Relaxed structures: P4/nmm SnO(001) on Pnma GeSe(001)

3 cells of SnO(001) on 1 of GeSe(001), with [100] along [010]; the film is strained by −0.3% and −4.3% in the plane and +2.0% along its normal. The learned potential PET-MAD placed the film on the substrate, for up to three pairs of terminations. DFT then relaxed up to 6 Å on each side of the interface, with the rest of the substrate held and the rest of the film rigid, and the same atoms of each slab alone.

The strained slab of P4/nmm SnO(001) alone (30 O and 30 Sn atoms), relaxed in r2SCAN+rVV10:
60
Lattice="3.7854 0 0 0 10.9043 0 0 0 35.84" pbc="T T F"
Sn 0.971 1.407 6.919
Sn 0.971 5.042 6.919
Sn 0.971 8.676 6.919
O 2.863 1.407 8.062
O 0.97 3.224 8.146
O 2.863 5.042 8.062
O 0.97 6.859 8.146
O 2.863 8.676 8.062
O 0.97 10.494 8.146
Sn 2.863 3.224 9.285
Sn 2.863 6.859 9.285
Sn 2.863 10.494 9.285
Sn 0.974 1.404 11.876
Sn 0.974 5.039 11.876
Sn 0.974 8.674 11.876
O 2.867 1.404 13.018
O 2.867 5.039 13.018
O 2.867 8.674 13.018
O 0.975 3.222 13.093
O 0.975 6.857 13.093
O 0.975 10.492 13.093
Sn 2.868 3.221 14.236
Sn 2.868 6.856 14.236
Sn 2.868 10.491 14.236
Sn 0.974 1.404 16.744
Sn 0.974 5.039 16.744
Sn 0.974 8.674 16.744
O 2.867 1.404 17.885
O 2.867 5.039 17.885
O 2.867 8.674 17.885
O 0.975 3.222 17.96
O 0.975 6.857 17.96
O 0.975 10.492 17.96
Sn 2.868 3.221 19.103
Sn 2.868 6.856 19.103
Sn 2.868 10.491 19.103
Sn 0.974 1.404 21.611
Sn 0.974 5.039 21.611
Sn 0.974 8.674 21.611
O 2.867 1.404 22.752
O 0.975 3.222 22.828
O 2.867 5.039 22.752
O 0.975 6.857 22.828
O 2.867 8.674 22.752
O 0.975 10.492 22.828
Sn 2.868 3.221 23.971
Sn 2.868 6.856 23.971
Sn 2.868 10.491 23.971
Sn 0.969 1.408 26.59
Sn 0.969 5.043 26.59
Sn 0.969 8.677 26.59
O 2.861 1.409 27.727
O 2.861 5.043 27.727
O 2.861 8.678 27.727
O 0.968 3.226 27.81
O 0.968 6.861 27.81
O 0.968 10.495 27.81
Sn 2.862 3.225 28.961
Sn 2.862 6.86 28.961
Sn 2.862 10.495 28.961
